Relaxed structures: F-43m YNiSb(100) on P21/c La2SiO5(010)

6 cells of YNiSb(100) on 2 of La2SiO5(010), with [011] along [100]; the film is strained by +4.0% and −0.8% in the plane and −0.5% along its normal. The learned potential PET-MAD placed the film on the substrate, for up to three pairs of terminations. DFT then relaxed up to 6 Å on each side of the interface, with the rest of the substrate held and the rest of the film rigid, and the same atoms of each slab alone.

The strained slab of F-43m YNiSb(100) alone (42 Ni, 42 Sb and 42 Y atoms), relaxed in r2SCAN+rVV10:
126
Lattice="-2.962 8.7938 0 -14.0234 0 0 0 0 34.56" pbc="T T F"
Ni -11.544 1.242 6.831
Ni -3.182 4.173 6.831
Ni -8.844 7.105 6.831
Sb -13.653 0.5 7.846
Sb -9.435 1.987 7.845
Sb -5.291 3.431 7.846
Sb -15.097 4.918 7.846
Sb -10.953 6.362 7.846
Sb -6.735 7.849 7.846
Y -6.647 0.586 7.877
Y -2.417 1.903 7.878
Y -12.309 3.517 7.878
Y -8.079 4.833 7.877
Y -3.947 6.448 7.878
Y -13.741 7.765 7.877
Ni -4.532 1.242 9.488
Ni -14.374 2.708 9.49
Ni -10.194 4.174 9.488
Ni -6.013 5.639 9.49
Ni -15.856 7.105 9.488
Ni -11.675 8.57 9.49
Y -13.623 0.513 10.991
Sb -6.625 0.519 11.005
Y -9.463 1.972 10.991
Sb -2.438 1.966 11.005
Sb -12.286 3.45 11.005
Y -5.261 3.445 10.991
Y -15.125 4.903 10.991
Sb -8.1 4.897 11.005
Y -10.923 6.376 10.991
Sb -3.925 6.381 11.005
Sb -13.762 7.829 11.005
Y -6.763 7.834 10.991
Ni -11.543 1.243 12.588
Ni -7.362 2.709 12.588
Ni -3.182 4.175 12.588
Ni -13.024 5.64 12.588
Ni -8.843 7.106 12.588
Ni -4.663 8.572 12.588
Sb -13.632 0.509 14.142
Y -6.621 0.509 14.126
Sb -9.451 1.975 14.142
Y -2.44 1.975 14.126
Y -12.283 3.44 14.126
Sb -5.271 3.44 14.142
Sb -15.113 4.906 14.142
Y -8.102 4.906 14.126
Sb -10.932 6.372 14.142
Y -3.921 6.372 14.126
Y -13.764 7.837 14.126
Sb -6.752 7.837 14.142
Ni -4.531 1.243 15.729
Ni -14.374 2.709 15.729
Ni -10.193 4.175 15.729
Ni -6.013 5.64 15.729
Ni -15.855 7.106 15.729
Ni -11.674 8.572 15.729
Y -13.632 0.509 17.267
Sb -6.621 0.509 17.283
Y -9.452 1.975 17.267
Sb -2.44 1.975 17.283
Sb -12.282 3.44 17.283
Y -5.271 3.44 17.267
Y -15.114 4.906 17.267
Sb -8.102 4.906 17.283
Y -10.933 6.372 17.267
Sb -3.921 6.372 17.283
Sb -13.763 7.837 17.283
Y -6.752 7.837 17.267
Ni -11.543 1.243 18.87
Ni -7.362 2.709 18.87
Ni -3.182 4.175 18.87
Ni -13.024 5.64 18.87
Ni -8.843 7.106 18.87
Ni -4.663 8.572 18.87
Sb -13.632 0.509 20.424
Y -6.621 0.509 20.408
Sb -9.451 1.975 20.424
Y -2.44 1.975 20.408
Y -12.283 3.44 20.408
Sb -5.271 3.44 20.424
Sb -15.113 4.906 20.424
Y -8.102 4.906 20.408
Sb -10.932 6.372 20.424
Y -3.921 6.372 20.408
Y -13.764 7.837 20.408
Sb -6.752 7.837 20.424
Ni -4.531 1.243 22.012
Ni -14.374 2.709 22.012
Ni -10.193 4.175 22.012
Ni -6.013 5.64 22.012
Ni -15.855 7.106 22.012
Ni -11.674 8.572 22.012
Y -13.63 0.504 23.538
Sb -6.63 0.507 23.549
Y -9.455 1.982 23.538
Sb -2.433 1.977 23.549
Sb -12.292 3.438 23.549
Y -5.268 3.435 23.538
Y -15.116 4.913 23.538
Sb -8.095 4.908 23.549
Y -10.93 6.366 23.538
Sb -3.93 6.37 23.549
Sb -13.757 7.839 23.549
Y -6.755 7.845 23.538
Ni -11.542 1.251 25.12
Ni -7.362 2.713 25.119
Ni -3.18 4.182 25.12
Ni -13.024 5.644 25.119
Ni -8.842 7.113 25.12
Ni -4.662 8.575 25.119
Y -6.725 0.476 26.638
Y -2.333 2.02 26.637
Y -12.387 3.407 26.638
Y -7.995 4.951 26.637
Y -4.025 6.338 26.638
Y -13.657 7.882 26.637
Sb -13.622 0.483 26.726
Sb -9.463 2.01 26.727
Sb -5.26 3.414 26.726
Sb -15.125 4.942 26.727
Sb -10.922 6.346 26.726
Sb -6.763 7.873 26.727
Ni -4.528 1.251 27.768
Ni -10.189 4.183 27.768
Ni -15.851 7.114 27.768
